Relaxed surfaces of PbLa7GaAl7O24 (P1)

Miller indices refer to the conventional cell with roughly a = 7.5 Å, b = 10.7 Å, c = 10.7 Å, alpha = 90.0°, beta = 90.0°, gamma = 90.0°. A slab's termination, or an adsorbate's site, needn't be the most stable one. Unless it was free, the lattice is the bulk crystal's, which may come from another functional.

A (010) slab (14 Al, 2 Ga, 14 La, 48 O and 2 Pb atoms), relaxed in r2SCAN with the first 32 atoms held:
80
Lattice="7.614 0 0 0.0078 10.7703 0 0 0 26.5047" pbc="T T F"
O 1.917 8.006 11.616
Al 0.01 8.093 11.838
Al 3.818 8.098 11.839
O 1.911 2.243 11.852
Al 3.855 2.682 11.919
Al 7.573 2.68 11.922
La 5.704 5.404 11.869
La 1.918 5.474 11.859
La 5.713 10.744 11.914
Pb 1.93 0.024 11.956
O 5.711 2.96 12.013
O 5.718 8.211 12.186
O 0.355 9.662 13.009
O 0.289 4.098 13.132
O 3.475 9.614 13.054
O 3.547 4.08 13.202
O 3.956 1.432 13.314
O 3.716 6.832 13.256
O 0.113 6.908 13.283
O 7.47 1.481 13.367
O 5.673 5.3 14.331
O 5.721 10.525 14.428
Al 3.817 0.057 14.576
Al 7.612 0.062 14.576
La 1.909 2.749 14.585
La 5.702 2.737 14.63
Ga 0.01 5.398 14.595
Al 3.803 5.401 14.597
La 1.921 8.07 14.61
O 1.91 0.247 14.674
La 5.721 8.008 14.67
O 1.948 5.513 14.796
O 0.13 1.69 8.13
O 3.669 9.105 8.111
O 3.78 3.656 8.183
O 7.593 7.021 8.156
O 5.664 10.756 8.847
La 5.671 8.074 8.965
La 5.762 2.664 9.071
O 5.738 5.236 9.126
La 1.883 8.061 9.117
Ga 7.552 0.184 9.242
La 1.969 2.646 9.205
O 1.938 5.482 9.2
Al 3.824 5.11 9.28
Al 7.607 5.591 9.277
Al 3.882 10.52 9.279
O 1.976 0.006 9.479
O 7.452 9.243 10.21
O 4.045 1.413 10.348
O 0.117 3.934 10.324
O 3.982 6.752 10.342
O 4.088 9.419 10.635
O 3.681 4.089 10.742
O 7.341 1.263 10.769
O 7.46 6.604 10.757
O 0.057 9.292 15.621
O 7.61 3.861 15.71
O 4.024 1.406 15.785
O 3.94 6.819 15.75
O 3.746 9.48 16.007
O 3.806 4.064 16.09
O 7.461 1.238 16.185
O 7.47 6.684 16.222
Al 3.836 2.462 17.209
O 1.908 2.615 17.219
Al 7.594 2.899 17.213
Al 3.85 7.841 17.196
O 1.907 8.034 17.227
Al 7.595 8.332 17.175
La 1.9 0.019 17.292
La 1.927 5.401 17.343
O 5.664 8.289 17.338
La 5.669 0.004 17.396
O 5.707 2.747 17.439
Pb 5.738 5.3 17.678
O 0.063 9.781 18.246
O 3.779 1 18.32
O 0.153 4.289 18.361
O 3.737 6.479 18.383

A (010) slab (14 Al, 2 Ga, 14 La, 48 O and 2 Pb atoms), relaxed in r2SCAN with the first 32 atoms held:
80
Lattice="7.614 0 0 0.0078 10.7703 0 0 0 26.5464" pbc="T T F"
O 5.679 10.718 11.649
O 5.713 5.201 11.946
La 5.704 8.025 11.894
La 1.909 8.079 11.904
La 1.916 2.701 11.967
La 5.718 2.69 11.967
Al 0.013 5.368 11.955
Al 3.806 5.369 11.952
Al 3.848 10.753 11.98
Ga 7.595 10.753 11.977
O 1.912 5.541 12.075
O 1.948 0.015 12.484
O 4.033 9.347 13.214
O 7.41 9.268 13.182
O 4.096 1.33 13.335
O 0.124 3.949 13.268
O 3.689 3.992 13.314
O 4.015 6.693 13.331
O 7.323 1.313 13.401
O 7.424 6.645 13.376
O 1.917 8.006 14.367
O 1.911 2.243 14.604
La 5.704 5.404 14.621
La 1.918 5.474 14.611
Al 0.01 8.093 14.59
Al 3.818 8.098 14.59
Pb 1.93 0.024 14.708
Al 3.855 2.682 14.67
Al 7.573 2.68 14.673
La 5.713 10.744 14.666
O 5.711 2.96 14.764
O 5.718 8.211 14.938
O 7.563 1.05 8.227
O 3.831 4.325 8.204
O 7.589 6.418 8.203
O 3.831 9.769 8.187
La 1.923 0.032 9.035
O 1.921 2.69 9.069
Pb 5.717 5.353 9.091
O 1.948 7.937 9.077
La 5.718 0.002 9.177
La 1.936 5.392 9.183
Al 0.046 2.481 9.348
Al 0.013 7.837 9.334
O 5.72 8.202 9.324
Al 3.786 8.325 9.319
O 5.696 2.638 9.393
Al 3.785 2.919 9.375
O 0.215 9.498 10.277
O 0.153 4.096 10.418
O 3.645 1.288 10.454
O 3.814 6.703 10.463
O 3.544 9.397 10.746
O 0.186 1.467 10.825
O 3.629 3.956 10.808
O 0.035 6.852 10.833
O 0.24 9.614 15.699
O 3.953 1.288 15.84
O 0.265 4.12 15.775
O 3.715 6.676 15.799
O 3.617 9.408 16.118
O 3.622 3.98 16.181
O 0.089 6.871 16.193
O 7.475 1.459 16.316
Al 0.027 10.578 17.239
Al 3.791 0.249 17.262
Ga 0.05 5.171 17.329
O 5.648 5.341 17.27
Al 3.768 5.651 17.264
O 5.674 10.608 17.33
O 1.889 0.132 17.442
La 1.871 2.682 17.441
La 5.653 2.723 17.42
La 1.925 8.092 17.429
La 5.717 8.083 17.4
O 1.951 5.466 17.574
O 0.038 9.105 18.299
O 3.847 1.686 18.39
O 7.582 3.649 18.435
O 3.873 7.127 18.363

A (001) slab (14 Al, 2 Ga, 14 La, 48 O and 2 Pb atoms), relaxed in r2SCAN with the first 32 atoms held:
80
Lattice="7.614 0 0 0.0019 10.7721 0 0 0 26.4967" pbc="T T F"
O 1.9 5.469 11.653
Al 3.807 5.37 11.843
Al 7.603 5.371 11.838
Al 3.83 0.023 11.916
Ga 7.578 0.02 11.915
O 1.939 0.527 11.883
La 5.695 2.709 11.925
Pb 1.921 2.751 11.875
La 1.904 7.993 11.859
La 5.694 8.048 11.892
O 5.664 10.464 11.95
O 5.703 5.223 12.145
O 0.337 3.803 13.008
O 3.458 3.848 13.055
O 0.266 9.308 13.188
O 3.531 9.386 13.208
O 4.015 1.257 13.321
O 0.048 6.586 13.296
O 3.747 6.635 13.258
O 7.392 1.224 13.401
O 5.696 8.187 14.37
O 5.7 2.98 14.459
Al 3.801 2.633 14.572
Al 7.607 2.632 14.577
La 1.904 5.404 14.6
Al 0.007 8.066 14.593
Al 3.783 8.063 14.596
La 1.894 10.719 14.589
La 5.688 10.709 14.643
O 1.899 2.41 14.663
La 5.703 5.464 14.662
O 1.9 7.921 14.752
O 3.686 4.338 8.105
O 0.096 1.086 8.184
O 7.573 6.43 8.154
O 3.783 9.814 8.174
O 5.721 2.761 8.929
La 5.679 5.383 9.001
La 5.772 0.029 9.064
La 1.891 5.397 9.109
O 5.72 8.228 9.145
La 1.967 0.074 9.167
O 1.948 7.937 9.168
Al 7.544 2.522 9.291
Al 3.888 2.937 9.268
Al 7.605 7.862 9.264
Al 3.809 8.361 9.282
O 1.913 2.688 9.426
O 7.494 4.2 10.202
O 0.15 9.522 10.246
O 4.028 1.292 10.29
O 3.973 6.708 10.37
O 3.992 4.025 10.644
O 7.351 1.506 10.746
O 3.602 9.39 10.735
O 7.452 6.861 10.755
O 0.077 4.158 15.612
O 3.916 6.651 15.747
O 0.018 9.543 15.708
O 4.011 1.286 15.785
O 3.691 3.98 15.995
O 7.45 6.822 16.134
O 3.748 9.401 16.065
O 7.441 1.433 16.187
O 1.892 0.084 17.216
Al 3.81 0.225 17.2
Ga 7.577 5.166 17.245
Al 3.82 5.666 17.216
Al 7.587 10.558 17.189
La 1.891 2.673 17.282
O 1.936 5.468 17.273
La 1.9 8.09 17.323
La 5.64 2.691 17.372
O 5.587 5.167 17.363
O 5.679 10.674 17.402
Pb 5.728 8.19 17.667
O 3.775 1.684 18.311
O 0.038 3.627 18.307
O 3.734 7.064 18.375
O 0.138 9.194 18.367

A (1-11) slab (28 Al, 4 Ga, 28 La, 96 O and 4 Pb atoms), relaxed in r2SCAN with the first 64 atoms held:
160
Lattice="13.1925 0 0 -4.4033 12.4379 0 0 0 26.1636" pbc="T T F"
O 3.31 9.313 11.484
O 5.449 3.072 11.591
O 9.821 9.44 11.555
La 1.056 1.544 11.741
Al 4.351 1.525 11.739
La 7.762 1.643 11.714
Al 10.993 1.551 11.734
O -1.028 3.065 11.654
La 3.27 4.578 11.698
Al 0.002 4.68 11.73
Al 6.594 4.663 11.699
Pb 9.913 4.705 11.711
La 5.49 7.729 11.693
La -1.091 7.782 11.715
Al 2.19 7.815 11.679
Al 8.802 7.786 11.7
Al 4.379 10.833 11.691
La 7.626 10.826 11.745
Al -2.165 10.897 11.735
La 1.104 10.919 11.716
O 7.685 6.235 11.778
O 1.138 6.244 11.863
O 5.405 12.423 11.855
O -1.051 12.395 11.953
O 1.006 8.733 12.823
O 5.732 0.751 12.852
O 9.827 2.407 12.91
O 1.196 3.789 12.927
O 5.306 5.508 12.876
O 5.563 9.921 12.901
O -3.49 11.732 12.873
O 10.074 7.098 12.96
O 11.968 0.875 13.225
O 3.437 2.297 13.21
O 7.456 3.909 13.205
O -0.993 5.333 13.212
O 7.839 8.515 13.204
O -1.378 10.084 13.213
O 3.26 7.377 13.313
O 3.3 11.251 13.306
O 3.233 4.763 14.339
La 9.915 0.014 14.41
Al 13.171 0.011 14.407
O 7.787 1.375 14.376
O 1.112 1.549 14.362
La -1.082 3.119 14.407
Al 2.189 3.13 14.414
La 5.464 3.096 14.405
Ga 8.798 3.104 14.403
Al -2.183 6.227 14.405
La 1.109 6.216 14.405
Al 4.436 6.221 14.435
La 7.716 6.204 14.359
O 5.634 7.666 14.434
Pb 3.355 9.32 14.385
Al 6.583 9.278 14.393
La 9.859 9.323 14.413
Ga -0.004 9.365 14.386
O 7.581 10.893 14.427
O 0.872 11.075 14.397
Al 2.145 12.412 14.433
La 3.239 0.038 14.455
O 9.823 4.768 14.464
O -0.938 7.668 14.481
O 11.702 1.011 7.938
O 3.462 1.864 8.042
O 7.42 4.043 8.008
O -0.856 5.294 8.004
O 3.001 7.145 7.95
O 8.01 8.351 8.032
O -1.235 10.497 8.039
O 3.587 11.466 8.037
La 9.877 0.016 8.947
O 0.918 1.784 8.938
O 3.351 4.451 8.864
O 9.879 4.701 8.941
La 1.072 6.193 8.931
La 7.736 6.21 8.949
O -1.145 7.891 8.887
La 3.327 9.294 8.932
Pb -1.054 12.402 8.918
Ga 13.013 0.187 8.999
O 7.567 1.539 9.044
La 5.542 3.079 8.968
La 12.046 3.17 8.981
Ga 4.239 6.281 9.034
O 5.507 7.843 8.976
La -3.294 9.349 8.978
O 1.232 10.739 9.012
O 7.825 10.827 9.011
Al 2.321 2.922 9.134
Al 8.628 3.264 9.119
Al -2.036 6.134 9.107
Al 6.8 9.197 9.106
Al -0.11 9.459 9.15
Al 2.368 12.255 9.114
O 5.204 0.659 9.973
O 9.934 2.228 10.039
O 5.641 5.361 10.047
O -2.926 11.809 9.982
O 1.075 4.05 10.138
O 9.82 7.117 10.065
O 1.164 8.373 10.066
O 5.465 10.242 10.074
O 12.147 0.605 10.641
O 3.102 2.311 10.628
O 7.763 3.808 10.585
O -1.107 5.621 10.569
O 7.543 8.591 10.618
O -0.938 10.033 10.637
O 3.393 6.803 10.667
O 3.159 11.819 10.683
O 1.546 8.672 15.395
O 5.153 10.041 15.411
O 5.409 0.949 15.481
O 10.086 2.234 15.481
O 0.964 4.015 15.47
O 5.63 5.274 15.451
O 9.803 7.132 15.482
O -3.214 11.524 15.47
O 3.246 2.461 15.941
O 12.165 0.685 16.004
O -1.236 5.483 16.043
O 3.479 6.934 16.047
O 7.588 8.65 15.998
O 7.759 3.743 16.089
O -1.037 9.982 16.091
O 3.102 11.651 16.055
O 1.089 6.341 16.935
Al 4.563 1.461 16.993
Al 10.855 1.663 16.993
Al 0.14 4.542 16.975
Al 6.397 4.758 16.997
O 7.688 6.209 17.038
Al 8.956 7.642 16.981
Al 2.099 7.941 16.997
Al 4.519 10.709 17.014
Al -2.379 11.01 17.001
O -1.061 12.418 17.046
O 5.439 12.385 17.015
O 12.068 3.126 17.103
O 9.861 9.302 17.106
La 7.688 1.508 17.189
O 5.46 3.114 17.156
La 9.881 4.631 17.183
La 3.264 4.666 17.193
La -1.146 7.747 17.199
La 5.521 7.759 17.186
La 1.057 10.895 17.197
La 7.759 10.897 17.192
O 3.338 9.294 17.306
Pb 1.081 1.571 17.381
O 0.81 8.732 18.011
O 5.816 9.934 18.024
O 5.743 0.603 18.097
O 9.645 2.446 18.089
O 5.245 5.629 18.086
O 10.112 6.776 18.096
O 1.332 3.967 18.162
O -3.529 11.731 18.164

A (11-1) slab (28 Al, 4 Ga, 28 La, 96 O and 4 Pb atoms), relaxed in r2SCAN with the first 64 atoms held:
160
Lattice="13.1853 0 0 4.3944 12.4367 0 0 0 26.1792" pbc="T T F"
O 5.388 6.082 11.648
Al 2.181 1.506 11.741
Al 8.776 1.607 11.749
La 9.923 4.691 11.7
La 7.679 7.791 11.748
O 9.962 9.456 11.707
Pb 5.488 1.515 11.825
La 12.064 1.573 11.752
O 1.24 3.156 11.788
O 7.879 3.247 11.838
Al 6.624 4.645 11.792
La 3.293 4.655 11.782
Al 13.202 4.657 11.763
Al 4.388 7.748 11.77
Al 10.997 7.783 11.771
La 14.291 7.754 11.779
O 3.348 9.354 11.753
La 5.451 10.85 11.798
Al 8.737 10.905 11.786
La 12.098 10.861 11.778
Al 15.364 10.871 11.769
O 7.496 12.303 11.791
O 14.145 12.409 11.753
O 12.035 6.176 11.854
O 7.339 0.852 12.871
O 3.665 2.237 12.868
O 7.709 5.67 12.905
O 16.525 11.836 12.909
O 12.042 3.711 12.968
O 3.187 6.883 12.966
O 12.219 8.635 12.958
O 7.64 9.926 12.972
O 5.515 8.334 13.207
O 14.356 10.194 13.234
O 1.214 1.001 13.287
O 9.779 2.114 13.323
O 5.671 3.965 13.323
O 14.156 5.379 13.253
O 9.998 7.218 13.277
O 9.689 11.653 13.28
O 9.892 4.631 14.171
O 5.561 10.874 14.347
La 7.707 3.078 14.449
Al 10.975 3.16 14.439
O 3.261 4.584 14.355
Al 2.205 6.208 14.445
Ga 8.785 6.178 14.442
La 12.082 6.257 14.434
Al 13.178 9.326 14.439
La 9.858 9.41 14.442
O 12.065 10.935 14.368
La 3.251 0.015 14.485
Al 6.55 0.026 14.485
Al 4.427 3.1 14.496
La 14.215 3.165 14.491
La 5.496 6.204 14.467
O 14.243 7.74 14.477
Pb 3.313 9.285 14.455
Al 6.596 9.308 14.474
La 14.341 12.342 14.465
Ga 17.571 12.432 14.47
O 5.507 1.571 14.64
O 12.002 1.609 14.642
O 7.751 7.804 14.659
O 14.237 5.156 8.028
O 9.992 7.179 8.009
O 14.519 10.354 8.019
O 1.326 0.942 8.093
O 9.639 2.147 8.084
O 5.807 4.165 8.08
O 5.214 8.413 8.082
O 9.59 11.385 8.168
O 5.513 1.509 8.759
Pb 12.091 6.203 8.772
La 9.848 0.022 9.023
La 1.101 3.114 9.003
La 7.708 3.125 8.968
La 5.49 6.278 9.004
O 14.379 7.758 9.012
La 9.875 9.238 8.994
La 16.454 9.331 9.004
La 7.65 12.398 8.977
O 12.068 1.55 9.059
Ga 4.588 3.148 9.1
O 9.854 4.63 9.104
O 7.645 7.773 9.105
Ga 13.331 9.409 9.116
O 5.479 10.889 9.125
Al 0.137 0.13 9.192
Al 10.83 2.984 9.179
O 3.369 4.667 9.235
Al 15.211 6.099 9.195
Al 8.951 6.32 9.181
Al 6.404 9.218 9.195
O 12.018 10.987 9.182
Al 10.763 12.374 9.16
O 3.182 2.12 10.142
O 7.559 5.363 10.142
O 16.328 11.601 10.147
O 7.733 0.972 10.153
O 12.209 3.888 10.222
O 3.381 7.102 10.167
O 11.977 8.456 10.182
O 7.803 10.158 10.17
O 0.887 0.698 10.725
O 10.043 2.394 10.695
O 14.422 5.552 10.712
O 9.722 6.95 10.701
O 5.614 8.616 10.692
O 14.17 9.981 10.713
O 5.502 3.447 10.8
O 9.888 12.049 10.759
O 7.883 0.849 15.499
O 3.089 2.254 15.53
O 11.916 8.496 15.545
O 12.127 4.081 15.555
O 7.55 5.249 15.557
O 3.466 6.938 15.608
O 7.772 10.232 15.562
O 16.358 11.559 15.607
O 14.419 5.451 16.037
O 5.284 3.874 16.106
O 5.607 8.602 16.144
O 14.149 10.092 16.145
O 9.993 11.673 16.104
O 0.993 0.693 16.219
O 9.843 2.69 16.234
O 9.933 6.644 16.301
Al 12.981 4.627 17.034
O 9.919 0.141 17.134
Al 8.538 1.449 17.08
Al 2.327 1.676 17.079
Al 6.742 4.698 17.053
Al 4.239 7.645 17.082
Al 11.23 7.874 17.105
O 9.835 9.207 17.116
Al 8.594 10.749 17.06
Al 15.565 10.969 17.085
La 12.04 1.524 17.226
O 7.46 3.002 17.208
O 14.129 3.131 17.245
La 3.26 4.679 17.241
O 12.314 6.326 17.233
La 7.706 7.768 17.218
La 14.328 7.79 17.209
La 12.077 10.874 17.228
O 7.703 12.43 17.191
La 5.43 1.537 17.256
Pb 9.876 4.649 17.312
O 5.627 6.216 17.297
O 3.302 9.315 17.273
La 5.468 10.852 17.26
O 7.397 0.537 18.148
O 3.479 2.52 18.163
O 11.642 3.883 18.155
O 8.109 5.422 18.151
O 3.059 6.794 18.177
O 12.359 8.792 18.172
O 7.43 9.886 18.157
O 16.708 11.858 18.184

A (10-1) slab (28 Al, 4 Ga, 28 La, 96 O and 4 Pb atoms), relaxed in r2SCAN with the first 48 atoms held:
160
Lattice="10.7721 0 0 -0.0026 13.1853 0 0 0 28.1737" pbc="T T F"
O 1.45 3.155 12.275
O 6.817 3.247 12.326
O 4.167 3.102 12.492
O 4.056 9.751 12.512
O 9.461 9.851 12.537
O 9.498 3.359 12.726
O 1.379 10.037 12.677
O 6.714 9.962 12.687
O 5.13 12.132 13.227
O 10.766 12.235 13.204
Al 2.723 2.182 13.268
Al 8.104 2.203 13.318
Pb 2.757 5.489 13.346
La 7.999 5.466 13.341
Al 2.639 8.776 13.326
Al 8.069 8.785 13.297
La 2.668 12.064 13.312
Pb 8.112 12.106 13.29
O 0.533 5.506 13.356
O 5.475 5.295 13.457
O 3.854 7.34 13.92
O 9.392 7.506 13.892
O 6.684 1.168 13.991
O 6.641 7.672 14.039
O 1.319 1.241 14.134
O 1.263 7.879 14.223
O 9.413 1.203 14.279
O 3.934 1.215 14.355
O 2.654 3.666 14.61
O 7.885 3.366 14.823
La 5.47 9.948 14.827
La 10.715 9.923 14.826
Al 0.006 0.016 14.863
La 0.017 3.293 14.879
La 5.386 3.252 14.899
Al 0.03 6.624 14.883
Al 5.376 6.551 14.904
O 2.986 9.78 14.942
Ga 5.394 13.177 14.876
O 8.194 9.704 14.99
O 1.425 12.042 15.434
O 9.486 5.388 15.476
O 6.779 11.972 15.511
O 9.506 12.035 15.702
O 4.116 5.508 15.812
O 6.776 5.637 15.788
O 4.083 12.003 15.832
O 1.384 5.671 15.869
O 5.652 3.253 7.6
O 0.298 3.33 7.679
O 4.883 9.978 7.701
O 10.433 9.934 7.756
La 5.476 5.284 8.486
La 10.625 5.323 8.551
La 0.11 11.931 8.606
La 5.423 11.946 8.645
Al 0.003 2.109 8.849
Ga 5.389 8.675 8.779
O 7.746 11.817 8.771
O 2.451 11.861 8.753
Al 5.404 2.134 8.866
O 3.18 5.238 8.901
O 8.273 5.204 8.882
Al 0.012 8.689 8.871
O 6.758 7.519 9.049
O 1.372 7.601 9.038
O 9.49 0.94 9.138
O 4.091 1.041 9.307
O 1.381 1.227 9.534
O 6.761 1.205 9.502
O 9.46 7.697 9.489
O 4.049 7.715 9.658
Al 2.61 6.591 10.045
Al 8.043 6.602 10.117
Al 2.696 13.136 10.101
Al 8.104 13.143 10.054
La 2.719 3.322 10.201
O 10.431 3.269 10.183
O 5.229 3.407 10.156
La 2.743 9.914 10.216
La 8.137 9.961 10.23
La 8.031 3.275 10.261
O 0.248 9.787 10.306
O 5.68 9.851 10.287
O 1.184 5.461 10.607
O 4.087 11.925 10.809
O 9.498 11.968 10.768
O 6.523 5.558 10.931
O 1.353 12.128 11.031
O 6.729 12.186 11.088
O 9.314 5.628 11.285
O 3.782 5.483 11.449
O 7.853 7.809 11.631
O 8.341 1.136 11.688
Ga 0.02 4.399 11.74
O 2.369 7.73 11.688
O 2.873 0.925 11.821
La 0.019 1.033 11.779
La 5.415 1.005 11.786
Al 5.358 4.344 11.817
La 5.379 7.647 11.781
La 10.744 7.645 11.791
Al 0.036 11.013 11.765
Al 5.434 10.989 11.773
La 2.676 1.125 16.432
La 8.083 1.191 16.424
Al 2.746 4.43 16.435
Al 8.099 4.366 16.429
La 2.67 7.748 16.401
La 8.044 7.705 16.405
O 10.427 7.713 16.404
O 5.188 7.841 16.385
Al 2.642 10.956 16.388
Al 8.083 10.994 16.428
O 0.178 0.975 16.536
O 5.612 1.033 16.538
O 3.998 3.125 16.918
O 1.254 9.808 16.878
O 9.473 3.184 16.976
O 1.384 3.295 17.155
O 6.714 3.346 17.215
O 6.717 9.84 17.221
O 3.874 9.953 17.457
O 9.392 10.097 17.56
La 10.751 5.402 17.873
O 8.326 5.588 17.87
O 2.401 12.154 17.857
La 5.377 12.156 17.948
O 7.834 12.172 17.871
La 5.455 5.318 17.97
La 10.744 12.089 17.956
Al 10.757 2.177 18.084
O 2.93 5.36 18.071
Ga 0.063 8.8 18.145
Al 5.347 8.759 18.081
Al 5.445 2.185 18.151
O 1.251 7.35 18.563
O 4.026 1.013 18.67
O 9.456 0.991 18.676
O 6.639 7.511 18.744
O 6.677 1.067 18.978
O 1.372 1.158 19.047
O 3.855 7.845 19.002
O 9.292 7.946 19.073
Al 2.703 0.037 19.264
Al 8.085 0.105 19.307
O 5.004 3.526 19.333
Al 8.121 6.654 19.303
O 10.686 3.537 19.381
Al 2.63 6.6 19.363
O 0.903 10.032 19.491
O 5.415 10.034 19.483
La 7.881 10.015 19.548
Pb 3.041 10.072 19.493
La 2.711 3.453 19.64
O 3.3 11.989 20.35
O 8.433 11.986 20.387
Pb 8.767 3.491 20.548
O 2.457 5.445 20.609
O 8.261 5.548 20.596

A (101) slab (28 Al, 4 Ga, 28 La, 96 O and 4 Pb atoms), relaxed in r2SCAN with the first 48 atoms held:
160
Lattice="10.7721 0 0 -0.0054 13.1943 0 0 0 28.1688" pbc="T T F"
O 3.995 12.219 12.27
O 9.442 12.233 12.348
O 1.226 5.751 12.426
O 1.355 12.208 12.436
O 6.587 5.511 12.585
O 6.695 12.112 12.561
O 3.804 5.108 12.655
O 9.31 5.297 12.7
O 5.471 3.1 13.148
Al 8.1 0.008 13.278
O 0.529 3.265 13.313
Pb 2.753 3.268 13.293
La 7.995 3.266 13.27
Al 2.633 6.587 13.28
Al 8.067 6.593 13.3
La 2.663 9.892 13.266
Pb 8.107 9.927 13.297
O 5.125 9.995 13.301
Al 2.711 13.181 13.329
O 10.76 10.051 13.391
O 9.482 1.227 13.909
O 6.774 7.788 13.912
O 4.077 7.495 14.048
O 9.501 7.629 14.035
O 1.42 7.885 13.953
O 4.112 0.95 14.134
O 6.772 1.015 14.248
O 1.38 0.951 14.307
O 2.806 11.882 14.683
Al 5.372 2.153 14.814
La 10.72 5.501 14.838
Ga 5.389 8.788 14.837
La 0.008 12.098 14.845
La 5.422 12.071 14.805
Al 0.025 2.198 14.876
La 5.406 5.503 14.853
O 2.411 5.557 14.887
O 7.923 5.63 14.937
Al -0.003 8.809 14.856
O 8.305 12.128 14.854
O 3.85 3.344 15.23
O 9.388 3.427 15.377
O 6.637 3.343 15.583
O 6.676 10.015 15.65
O 1.259 3.239 15.839
O 3.926 9.688 15.816
O 9.405 9.756 15.779
O 1.31 9.904 15.766
O 5.113 11.976 7.532
O 10.647 12.142 7.59
O 0.32 5.524 7.666
O 5.799 5.45 7.814
La 0 3.526 8.526
La 0.006 10.117 8.505
La 5.281 3.439 8.581
O 2.941 3.521 8.618
La 5.518 10.026 8.601
Ga 5.379 0.071 8.71
O 8.492 3.545 8.806
Al 10.759 6.725 8.839
O 2.359 10.149 8.791
O 7.885 10.203 8.801
Al 10.763 0.07 8.872
Al 5.382 6.712 8.885
O 4.059 7.833 9.079
O 9.47 7.875 9.103
O 6.631 1.334 9.188
O 1.291 1.168 9.382
O 6.741 7.687 9.415
O 3.923 0.921 9.536
O 9.37 0.94 9.501
O 1.362 7.595 9.513
Al 2.706 2.302 9.991
Al 2.708 8.803 10.04
Al 8.108 2.232 10.076
La 7.992 5.489 10.138
Al 8.116 8.823 10.06
O 0.157 11.994 10.15
La 2.656 5.523 10.201
O 10.422 5.563 10.184
La 2.695 11.997 10.159
O 5.642 12.03 10.162
La 8.102 12.045 10.294
O 5.124 5.653 10.352
O 1.384 3.502 10.706
O 4.159 3.218 10.844
O 6.774 3.491 10.805
O 4.085 9.942 10.811
O 9.49 9.909 10.902
O 6.717 9.789 11.097
O 9.477 3.085 11.208
O 1.382 9.781 11.18
O 8.24 7.535 11.6
La 5.357 1.109 11.702
O 7.819 1.143 11.709
Al 5.354 4.34 11.723
Ga 10.764 4.419 11.739
O 2.986 7.597 11.652
Al 5.396 11.003 11.73
La 0.04 1.149 11.778
La 5.446 7.826 11.773
La 10.721 7.817 11.77
Al 0.022 11.006 11.756
O 2.604 1.449 11.983
Al 8.087 4.377 16.318
O 0.178 7.548 16.31
La 2.655 7.629 16.346
La 8.12 7.717 16.327
La 2.756 1.006 16.41
La 8.046 1.006 16.358
O 10.45 1.164 16.442
Al 2.652 4.399 16.375
Al 2.675 11.024 16.425
Al 8.06 10.999 16.405
O 5.257 1.285 16.497
O 5.696 7.578 16.501
O 4.047 5.572 16.929
O 1.334 12.238 16.909
O 4.098 12.107 17.041
O 6.751 12.249 16.997
O 9.378 5.569 17.07
O 1.341 5.342 17.437
O 6.8 5.299 17.432
O 9.353 11.963 17.369
O 8.349 3.136 17.724
O 3.027 3.284 17.846
La 0.041 3.249 17.921
La 0.067 9.955 17.933
La 5.291 10.043 17.892
Al -0.003 6.607 18.01
O 7.748 9.83 17.965
La 5.463 3.246 18.079
Al 5.353 6.516 18.071
O 2.608 10.055 18.1
Al 5.359 13.19 18.096
Ga 0.036 13.164 18.161
O 9.538 7.922 18.526
O 1.353 1.302 18.567
O 6.765 1.158 18.744
O 1.433 7.602 18.742
O 4.139 7.832 18.687
O 4.11 1.114 18.895
O 7.022 7.289 19.133
O 9.439 1.071 19.163
Al 8.099 2.171 19.23
Pb 8.169 5.395 19.22
Al 2.737 2.102 19.261
O 4.966 5.244 19.342
Al 2.699 8.698 19.288
Al 8.162 8.692 19.318
O 5.686 11.823 19.311
O 10.277 5.387 19.437
O 0.24 11.754 19.454
La 2.746 5.333 19.576
La 8.01 11.903 19.577
O 7.568 3.586 20.154
Pb 2.345 11.628 20.336
O 2.35 3.332 20.39
O 8.352 9.907 20.498
O 2.515 9.533 20.759
